Relaxed structures: amorphous Y0.7P0.3O1.8 on 4H-SiC

The learned potential PET-MAD made the insulator by melting and quenching. DFT then relaxed each cell, the stacks only partly.

A periodic stack with two interfaces, and hydrogen caps where the channel is cut (C120H24O73P10Si120Y24), relaxed in r2SCAN:
371
Lattice="9.2284 5.328 0 -9.2284 5.328 0 0 0 44.7945" pbc="T T T"
Si -1.547 2.634 0.045
Si 6.204 5.289 0.016
Si -6.133 5.353 0.006
Si -0.029 5.355 0.008
Si 4.636 7.835 0.027
Si -3.093 5.308 0.342
C -3.076 7.116 0.526
C 0.006 1.785 0.615
C 3.082 1.792 0.618
C -4.615 4.371 0.602
C 1.498 4.433 0.618
C -7.658 4.455 0.627
C 4.606 4.466 0.608
C 0.018 7.13 0.571
C -1.503 9.732 0.62
C -1.548 4.426 0.658
C 3.061 7.083 0.663
C 6.189 7.062 0.674
Si 0.004 1.774 2.5
Si 3.069 1.784 2.495
Si -7.687 4.443 2.498
Si -4.621 4.42 2.54
Si 1.534 4.44 2.498
Si 4.606 4.447 2.491
Si -3.074 7.115 2.511
Si 0.01 7.118 2.474
Si 3.07 7.095 2.514
Si 6.159 7.088 2.531
Si -1.526 9.756 2.494
Si -1.534 4.433 2.56
C -1.538 0.888 3.142
C 1.538 0.888 3.142
C -6.152 3.552 3.142
C -3.076 3.552 3.142
C 0 3.552 3.142
C 3.076 3.552 3.142
C 6.152 3.552 3.142
C -4.614 6.216 3.142
C -1.538 6.216 3.142
C 1.538 6.216 3.142
C 4.614 6.216 3.142
C 0 8.88 3.142
Si -1.538 0.888 5.036
Si 1.538 0.888 5.036
Si -6.152 3.552 5.036
Si -3.076 3.552 5.036
Si 0 3.552 5.036
Si 3.076 3.552 5.036
Si 6.152 3.552 5.036
Si -4.614 6.216 5.036
Si -1.538 6.216 5.036
Si 1.538 6.216 5.036
Si 4.614 6.216 5.036
Si 0 8.88 5.036
C -3.076 1.776 5.666
C 0 1.776 5.666
C 3.076 1.776 5.666
C -7.69 4.44 5.666
C -4.614 4.44 5.666
C -1.538 4.44 5.666
C 1.538 4.44 5.666
C 4.614 4.44 5.666
C 7.69 4.44 5.666
C -3.076 7.104 5.666
C 0 7.104 5.666
C 3.076 7.104 5.666
Si -3.076 1.776 7.554
Si 0 1.776 7.554
Si 3.076 1.776 7.554
Si -7.69 4.44 7.554
Si -4.614 4.44 7.554
Si -1.538 4.44 7.554
Si 1.538 4.44 7.554
Si 4.614 4.44 7.554
Si 7.69 4.44 7.554
Si -3.076 7.104 7.554
Si 0 7.104 7.554
Si 3.076 7.104 7.554
C 0 0 8.178
C -4.614 2.664 8.178
C -1.538 2.664 8.178
C 1.538 2.664 8.178
C 4.614 2.664 8.178
C -6.152 5.328 8.178
C -3.076 5.328 8.178
C 0 5.328 8.178
C 3.076 5.328 8.178
C 6.152 5.328 8.178
C -1.538 7.992 8.178
C 1.538 7.992 8.178
Si 0 0 10.071
Si -4.614 2.664 10.071
Si -1.538 2.664 10.071
Si 1.538 2.664 10.071
Si 4.614 2.664 10.071
Si -6.152 5.328 10.071
Si -3.076 5.328 10.071
Si 0 5.328 10.071
Si 3.076 5.328 10.071
Si 6.152 5.328 10.071
Si -1.538 7.992 10.071
Si 1.538 7.992 10.071
C -3.076 1.776 10.702
C 0 1.776 10.702
C 3.076 1.776 10.702
C -7.69 4.44 10.702
C -4.614 4.44 10.702
C -1.538 4.44 10.702
C 1.538 4.44 10.702
C 4.614 4.44 10.702
C 7.69 4.44 10.702
C -3.076 7.104 10.702
C 0 7.104 10.702
C 3.076 7.104 10.702
H -3.076 1.776 11.772
H 0 1.776 11.772
H 3.076 1.776 11.772
H -7.69 4.44 11.772
H -4.614 4.44 11.772
H -1.538 4.44 11.772
H 1.538 4.44 11.772
H 4.614 4.44 11.772
H 7.69 4.44 11.772
H -3.076 7.104 11.772
H 0 7.104 11.772
H 3.076 7.104 11.772
H -3.076 1.776 15.632
H 0 1.776 15.632
H 3.076 1.776 15.632
H -7.69 4.44 15.632
H -4.614 4.44 15.632
H -1.538 4.44 15.632
H 1.538 4.44 15.632
H 4.614 4.44 15.632
H 7.69 4.44 15.632
H -3.076 7.104 15.632
H 0 7.104 15.632
H 3.076 7.104 15.632
C -3.076 1.776 16.702
C 0 1.776 16.702
C 3.076 1.776 16.702
C -7.69 4.44 16.702
C -4.614 4.44 16.702
C -1.538 4.44 16.702
C 1.538 4.44 16.702
C 4.614 4.44 16.702
C 7.69 4.44 16.702
C -3.076 7.104 16.702
C 0 7.104 16.702
C 3.076 7.104 16.702
Si 0 0 17.333
Si -4.614 2.664 17.333
Si -1.538 2.664 17.333
Si 1.538 2.664 17.333
Si 4.614 2.664 17.333
Si -6.152 5.328 17.333
Si -3.076 5.328 17.333
Si 0 5.328 17.333
Si 3.076 5.328 17.333
Si 6.152 5.328 17.333
Si -1.538 7.992 17.333
Si 1.538 7.992 17.333
C 0 0 19.227
C -4.614 2.664 19.227
C -1.538 2.664 19.227
C 1.538 2.664 19.227
C 4.614 2.664 19.227
C -6.152 5.328 19.227
C -3.076 5.328 19.227
C 0 5.328 19.227
C 3.076 5.328 19.227
C 6.152 5.328 19.227
C -1.538 7.992 19.227
C 1.538 7.992 19.227
Si -3.076 1.776 19.85
Si 0 1.776 19.85
Si 3.076 1.776 19.85
Si -7.69 4.44 19.85
Si -4.614 4.44 19.85
Si -1.538 4.44 19.85
Si 1.538 4.44 19.85
Si 4.614 4.44 19.85
Si 7.69 4.44 19.85
Si -3.076 7.104 19.85
Si 0 7.104 19.85
Si 3.076 7.104 19.85
C -3.076 1.776 21.738
C 0 1.776 21.738
C 3.076 1.776 21.738
C -7.69 4.44 21.738
C -4.614 4.44 21.738
C -1.538 4.44 21.738
C 1.538 4.44 21.738
C 4.614 4.44 21.738
C 7.69 4.44 21.738
C -3.076 7.104 21.738
C 0 7.104 21.738
C 3.076 7.104 21.738
Si -1.538 0.888 22.369
Si 1.538 0.888 22.369
Si -6.152 3.552 22.369
Si -3.076 3.552 22.369
Si 0 3.552 22.369
Si 3.076 3.552 22.369
Si 6.152 3.552 22.369
Si -4.614 6.216 22.369
Si -1.538 6.216 22.369
Si 1.538 6.216 22.369
Si 4.614 6.216 22.369
Si 0 8.88 22.369
C -1.538 0.888 24.262
C 1.538 0.888 24.262
C -6.152 3.552 24.262
C -3.076 3.552 24.262
C 0 3.552 24.262
C 3.076 3.552 24.262
C 6.152 3.552 24.262
C -4.614 6.216 24.262
C -1.538 6.216 24.262
C 1.538 6.216 24.262
C 4.614 6.216 24.262
C 0 8.88 24.262
Si 3.068 1.771 24.841
Si -3.075 7.091 24.833
Si -3.073 1.777 24.914
Si -0.002 1.775 24.905
Si -7.679 4.44 24.911
Si -4.614 4.434 24.906
Si -1.539 4.432 24.904
Si 1.536 4.448 24.903
Si 7.686 4.447 24.898
Si 4.616 4.453 24.857
Si -0.002 7.107 24.912
Si 3.072 7.108 24.91
C 3.066 1.787 26.741
C -3.094 7.072 26.722
C 0.014 1.763 26.789
C -4.61 4.447 26.792
C -1.535 4.431 26.782
C 7.661 4.445 26.776
C -7.66 4.456 26.822
C 1.549 4.464 26.792
C 4.62 4.463 26.793
C -0.024 7.116 26.827
C 3.07 7.119 26.809
C 6.143 7.108 26.796
Si 4.612 2.672 27.003
Si -1.531 2.639 27.446
Si 1.537 2.691 27.402
Si -3.07 5.299 27.417
Si -0.013 5.317 27.426
Si 3.084 5.354 27.448
Si -1.606 7.996 27.403
Si 1.527 8.005 27.4
Si -0.02 10.628 27.392
Si -4.607 2.687 27.459
Si -6.094 5.363 27.463
Si 6.153 5.361 27.478
O -1.495 2.604 29.049
O 1.655 2.696 29.019
O -3.032 5.356 29.047
O -1.961 7.962 28.965
O -0.07 10.473 29.015
O -4.615 2.729 29.072
O 0.001 5.223 29.06
O 3.208 5.386 29.077
O 6.055 5.368 29.118
O -5.984 5.645 29.074
O 1.492 8.028 29.073
Y -7.819 6.101 30.291
Y -1.57 4.233 30.41
Y 1.63 4.624 30.408
Y -1.762 9.531 30.379
Y -4.148 6.513 30.592
Y 4.589 6.677 30.607
P 1.349 8.033 30.612
O -0.116 7.923 31.024
O 2.196 6.859 31.159
O 1.916 9.31 31.236
O 1.193 2.653 31.493
O -0.489 0.433 31.616
O -3.042 8.128 31.623
O -2.926 5.319 31.814
O 3.38 3.749 31.922
O 0.02 5.034 31.916
O -6.093 6.574 31.919
O -1.871 2.569 32.011
O 6.35 5.619 32.101
P 2.48 2.576 32.346
P -1.579 1.124 32.444
O 4.486 7.957 32.4
Y -1.365 6.835 32.714
Y 2.561 8.237 33.415
Y -3.247 3.787 33.506
Y 5.497 3.928 33.539
O 1.941 2.686 33.778
O 3.127 5.587 33.829
O -1.229 1.098 33.92
O 0.684 7.016 33.917
Y 0.767 4.835 34.087
O -1.871 8.505 34.161
O -5.109 4.891 34.26
O -1.5 5.239 34.287
O -4.597 7.387 34.258
O 1.34 9.685 34.747
Y 0.795 1.086 34.998
P -4.99 6.197 35.112
P 3.576 5.902 35.276
O 5.111 5.593 35.385
O 3.335 7.425 35.479
O -3.087 3.195 35.588
Y -0.189 8.154 35.56
O 0.061 3.487 35.834
O -6.359 6.389 35.8
O 2.773 5.006 36.211
O -4.006 5.926 36.248
Y -2.01 5.055 36.406
Y -6.396 4.174 36.811
O -0.476 1.345 36.889
O -0.688 6.595 37.013
Y 6.22 7.029 36.957
P -0.132 2.838 37.255
O 1.05 8.628 37.256
O -1.463 3.356 37.852
O -4.958 2.88 38.123
O 1.095 3.113 38.072
O -7.236 5.561 38.295
Y 3.116 4.078 38.405
O 4.804 5.848 38.438
O 5.03 2.938 38.606
O 2.427 6.439 38.653
P 3.84 6.961 38.934
Y 0.254 7.42 38.868
O -1.874 7.65 39.619
P -7.623 5.413 39.763
P -3.343 8.094 39.858
O 0.496 9.648 40.002
O 1.22 1.39 40.447
O 3.968 7.172 40.449
O -6.301 4.983 40.479
O 3.047 3.985 40.584
O 6.025 4.117 40.608
O 0.208 6.143 40.604
O -3.89 6.977 40.77
O -2.368 1.617 41.114
O -0.896 3.718 41.059
Y -1.682 6.106 41.582
P -2.053 2.977 41.735
Y 1.155 4.489 41.713
Y 8.015 4.774 41.704
Y -6.048 7.097 41.728
O -3.176 4.055 41.793
Y 4.614 5.382 41.866
Y -5.744 3.505 41.994
O -1.511 7.986 42.985
O 1.597 2.707 43.104
O 4.503 2.859 43.113
O 2.853 5.317 43.145
O 1.8 8.133 43.125
O -1.576 2.672 43.206
O 6.321 5.21 43.192
O -0.279 5.332 43.204
O -9.16 5.351 43.186
O -5.903 5.388 43.183
O 4.663 7.518 43.233
Si -1.492 8.001 44.638
Si 1.536 2.667 44.734
Si 4.575 2.72 44.712
Si 1.592 8.02 44.718
Si -9.194 5.33 44.787
Si 3.015 5.332 44.778

A periodic stack with two interfaces, and hydrogen caps where the channel is cut (C120H24O73P10Si120Y24), relaxed in r2SCAN:
371
Lattice="9.2284 5.328 0 -9.2284 5.328 0 0 0 44.5865" pbc="T T T"
Si 4.631 2.674 0.024
Si -0.047 5.346 0.04
Si 3.085 5.294 0.034
Si 6.139 5.348 0.028
Si 1.553 8.02 0.006
Si -1.562 2.66 0.061
Si 1.532 2.737 0.061
C -4.627 4.463 0.541
C -3.11 1.801 0.647
C 0.016 1.797 0.609
C 3.06 1.817 0.621
C -1.564 4.446 0.639
C -7.691 4.468 0.604
C 1.52 4.483 0.649
C 7.708 4.462 0.596
C -3.059 7.11 0.628
C 0.005 7.123 0.634
C 3.094 7.094 0.568
C 4.61 4.445 0.655
Si -3.089 1.784 2.517
Si 0.008 1.774 2.511
Si 3.071 1.781 2.51
Si -7.694 4.447 2.493
Si -4.614 4.442 2.473
Si -1.549 4.443 2.516
Si 1.536 4.447 2.535
Si 4.614 4.44 2.524
Si -3.07 7.101 2.506
Si -0.002 7.109 2.514
Si 3.085 7.099 2.496
Si -1.529 9.769 2.494
C -1.538 0.888 3.142
C 1.538 0.888 3.142
C -6.152 3.552 3.142
C -3.076 3.552 3.142
C 0 3.552 3.142
C 3.076 3.552 3.142
C 6.152 3.552 3.142
C -4.614 6.216 3.142
C -1.538 6.216 3.142
C 1.538 6.216 3.142
C 4.614 6.216 3.142
C 0 8.88 3.142
Si -1.538 0.888 5.036
Si 1.538 0.888 5.036
Si -6.152 3.552 5.036
Si -3.076 3.552 5.036
Si 0 3.552 5.036
Si 3.076 3.552 5.036
Si 6.152 3.552 5.036
Si -4.614 6.216 5.036
Si -1.538 6.216 5.036
Si 1.538 6.216 5.036
Si 4.614 6.216 5.036
Si 0 8.88 5.036
C -3.076 1.776 5.666
C 0 1.776 5.666
C 3.076 1.776 5.666
C -7.69 4.44 5.666
C -4.614 4.44 5.666
C -1.538 4.44 5.666
C 1.538 4.44 5.666
C 4.614 4.44 5.666
C 7.69 4.44 5.666
C -3.076 7.104 5.666
C 0 7.104 5.666
C 3.076 7.104 5.666
Si -3.076 1.776 7.554
Si 0 1.776 7.554
Si 3.076 1.776 7.554
Si -7.69 4.44 7.554
Si -4.614 4.44 7.554
Si -1.538 4.44 7.554
Si 1.538 4.44 7.554
Si 4.614 4.44 7.554
Si 7.69 4.44 7.554
Si -3.076 7.104 7.554
Si 0 7.104 7.554
Si 3.076 7.104 7.554
C 0 0 8.178
C -4.614 2.664 8.178
C -1.538 2.664 8.178
C 1.538 2.664 8.178
C 4.614 2.664 8.178
C -6.152 5.328 8.178
C -3.076 5.328 8.178
C 0 5.328 8.178
C 3.076 5.328 8.178
C 6.152 5.328 8.178
C -1.538 7.992 8.178
C 1.538 7.992 8.178
Si 0 0 10.071
Si -4.614 2.664 10.071
Si -1.538 2.664 10.071
Si 1.538 2.664 10.071
Si 4.614 2.664 10.071
Si -6.152 5.328 10.071
Si -3.076 5.328 10.071
Si 0 5.328 10.071
Si 3.076 5.328 10.071
Si 6.152 5.328 10.071
Si -1.538 7.992 10.071
Si 1.538 7.992 10.071
C -3.076 1.776 10.702
C 0 1.776 10.702
C 3.076 1.776 10.702
C -7.69 4.44 10.702
C -4.614 4.44 10.702
C -1.538 4.44 10.702
C 1.538 4.44 10.702
C 4.614 4.44 10.702
C 7.69 4.44 10.702
C -3.076 7.104 10.702
C 0 7.104 10.702
C 3.076 7.104 10.702
H -3.076 1.776 11.772
H 0 1.776 11.772
H 3.076 1.776 11.772
H -7.69 4.44 11.772
H -4.614 4.44 11.772
H -1.538 4.44 11.772
H 1.538 4.44 11.772
H 4.614 4.44 11.772
H 7.69 4.44 11.772
H -3.076 7.104 11.772
H 0 7.104 11.772
H 3.076 7.104 11.772
H -3.076 1.776 15.632
H 0 1.776 15.632
H 3.076 1.776 15.632
H -7.69 4.44 15.632
H -4.614 4.44 15.632
H -1.538 4.44 15.632
H 1.538 4.44 15.632
H 4.614 4.44 15.632
H 7.69 4.44 15.632
H -3.076 7.104 15.632
H 0 7.104 15.632
H 3.076 7.104 15.632
C -3.076 1.776 16.702
C 0 1.776 16.702
C 3.076 1.776 16.702
C -7.69 4.44 16.702
C -4.614 4.44 16.702
C -1.538 4.44 16.702
C 1.538 4.44 16.702
C 4.614 4.44 16.702
C 7.69 4.44 16.702
C -3.076 7.104 16.702
C 0 7.104 16.702
C 3.076 7.104 16.702
Si 0 0 17.333
Si -4.614 2.664 17.333
Si -1.538 2.664 17.333
Si 1.538 2.664 17.333
Si 4.614 2.664 17.333
Si -6.152 5.328 17.333
Si -3.076 5.328 17.333
Si 0 5.328 17.333
Si 3.076 5.328 17.333
Si 6.152 5.328 17.333
Si -1.538 7.992 17.333
Si 1.538 7.992 17.333
C 0 0 19.227
C -4.614 2.664 19.227
C -1.538 2.664 19.227
C 1.538 2.664 19.227
C 4.614 2.664 19.227
C -6.152 5.328 19.227
C -3.076 5.328 19.227
C 0 5.328 19.227
C 3.076 5.328 19.227
C 6.152 5.328 19.227
C -1.538 7.992 19.227
C 1.538 7.992 19.227
Si -3.076 1.776 19.85
Si 0 1.776 19.85
Si 3.076 1.776 19.85
Si -7.69 4.44 19.85
Si -4.614 4.44 19.85
Si -1.538 4.44 19.85
Si 1.538 4.44 19.85
Si 4.614 4.44 19.85
Si 7.69 4.44 19.85
Si -3.076 7.104 19.85
Si 0 7.104 19.85
Si 3.076 7.104 19.85
C -3.076 1.776 21.738
C 0 1.776 21.738
C 3.076 1.776 21.738
C -7.69 4.44 21.738
C -4.614 4.44 21.738
C -1.538 4.44 21.738
C 1.538 4.44 21.738
C 4.614 4.44 21.738
C 7.69 4.44 21.738
C -3.076 7.104 21.738
C 0 7.104 21.738
C 3.076 7.104 21.738
Si -1.538 0.888 22.369
Si 1.538 0.888 22.369
Si -6.152 3.552 22.369
Si -3.076 3.552 22.369
Si 0 3.552 22.369
Si 3.076 3.552 22.369
Si 6.152 3.552 22.369
Si -4.614 6.216 22.369
Si -1.538 6.216 22.369
Si 1.538 6.216 22.369
Si 4.614 6.216 22.369
Si 0 8.88 22.369
C -1.538 0.888 24.262
C 1.538 0.888 24.262
C -6.152 3.552 24.262
C -3.076 3.552 24.262
C 0 3.552 24.262
C 3.076 3.552 24.262
C 6.152 3.552 24.262
C -4.614 6.216 24.262
C -1.538 6.216 24.262
C 1.538 6.216 24.262
C 4.614 6.216 24.262
C 0 8.88 24.262
Si -1.541 4.427 24.844
Si 0.001 1.766 24.894
Si -7.685 4.446 24.915
Si -4.617 4.438 24.904
Si 1.546 4.433 24.851
Si 4.616 4.433 24.898
Si -6.151 7.094 24.901
Si -3.072 7.106 24.899
Si -0.007 7.111 24.864
Si 3.082 7.1 24.902
Si 6.149 7.097 24.913
Si -1.541 9.765 24.93
C -1.528 4.398 26.749
C 0.004 1.765 26.761
C -4.605 4.421 26.784
C 1.551 4.42 26.767
C 4.61 4.391 26.773
C -6.145 7.078 26.779
C -3.045 7.08 26.78
C -0.019 7.099 26.822
C 3.068 7.069 26.791
C 6.14 7.085 26.808
C 1.539 9.764 26.818
C -1.536 9.75 26.864
Si 0.002 5.297 27.052
Si -1.527 2.62 27.405
Si 1.549 2.63 27.414
Si -6.122 5.317 27.443
Si -3.052 5.298 27.393
Si 3.099 5.279 27.424
Si 6.112 5.293 27.445
Si -4.596 7.93 27.413
Si 1.55 7.98 27.398
Si 0.002 0.028 27.476
Si -1.566 7.978 27.491
Si 4.587 7.979 27.453
O -1.524 2.612 29.037
O 1.551 2.718 29.006
O -2.9 5.218 28.975
O -4.486 7.791 29.022
O 1.471 7.961 29.023
O 0.057 0.179 29.105
O 3.083 5.16 29.053
O -6.056 5.286 29.092
O 5.957 5.272 29.064
O 4.477 7.932 29.082
O -1.51 7.948 29.189
Y 6.091 7.035 30.302
Y -7.674 4.452 30.355
Y 0.128 2.243 30.486
Y 4.466 3.928 30.542
Y -4.267 5.601 30.483
Y 2.626 6.776 30.462
P -1.612 8.044 30.756
O -2.577 9.148 31.222
O -2.044 6.696 31.333
O -0.248 8.557 31.31
O -0.422 4.369 31.478
O 4.446 6.121 31.498
O -5.022 7.277 31.637
O 2.927 8.615 31.604
O 1.839 3.556 31.706
O -1.593 1.393 31.818
O 1.072 0.662 31.894
O -3.597 4.071 32.179
O 1.432 5.979 32.207
P 0.862 4.589 32.329
Y 8.381 4.997 32.727
Y 2.654 1.941 32.961
Y -1.9 5.038 33.08
Y 4.298 7.814 33.096
O 0.382 4.235 33.765
O 3.175 3.789 34.081
O -2.124 8.876 34.231
O -3.307 6.554 34.343
O 4.806 5.729 34.543
O -0.856 6.677 34.566
O -8.991 5.21 34.791
O -6.581 6.077 34.791
P -2.144 7.449 34.869
O 3.412 8.572 34.873
O -2.481 3.897 35.063
P 3.689 4.808 35.074
Y -4.654 4.981 35.595
O 2.49 5.655 35.584
P -7.851 5.788 35.657
Y 6.45 4.835 36.048
O -2.27 1.612 36.163
Y 0.653 4.417 36.176
Y 1.686 7.835 36.229
O 0.965 1.779 36.322
O 4.343 4.038 36.261
P -2.438 3.104 36.425
O -2.338 7.735 36.371
O -7.368 4.756 36.685
O -3.711 3.511 37.145
O -1.178 3.563 37.227
O -4.929 5.942 37.437
O 0.43 6.182 37.422
O 2.847 7.687 37.915
O -0.072 8.826 37.892
O 1.7 3.791 38.002
Y 3.521 2.499 38.16
O 6.588 4.689 38.18
Y -1.439 6.939 38.385
Y 0.256 2.105 38.647
Y -5.918 4.38 38.732
O 4.249 4.606 38.949
Y 2.479 5.856 39.02
O -7.021 6.442 39.239
O -3.6 7.911 39.188
P 5.684 4.167 39.28
P 0.051 9.322 39.343
O 8.798 5.427 39.58
O 1.442 9.166 39.963
O -0.843 8.319 40.119
O -1.608 5.938 40.302
O -0.256 2.488 40.628
O -4.972 4.136 40.688
O 6.127 4.469 40.675
O 3.596 7.04 40.663
O -3.193 2.459 40.853
O 2.989 3.121 40.99
O 1.472 5.052 41.011
P -4.665 2.734 41.26
Y 1.689 1.026 41.499
Y -1.523 4.137 41.562
Y 7.441 6.13 41.608
Y -3.15 7.366 41.64
Y 0.285 7.084 41.744
P 2.288 4.08 41.93
O 0.029 0.184 42.845
O -4.704 2.72 42.826
O 1.509 3.017 42.886
O 3.027 5.011 42.922
O -2.977 5.413 42.864
O -6.279 5.549 42.921
O -1.462 7.929 42.913
O -1.595 2.576 43.041
O -0.141 5.327 42.99
O 6.125 5.398 43.031
O -4.549 7.976 43.011
O 1.582 8.017 42.984
Si 0.014 0.028 44.508
Si -4.622 2.684 44.517
Si -6.175 5.379 44.522
Si -3.074 5.354 44.512
Si -1.526 8.009 44.578
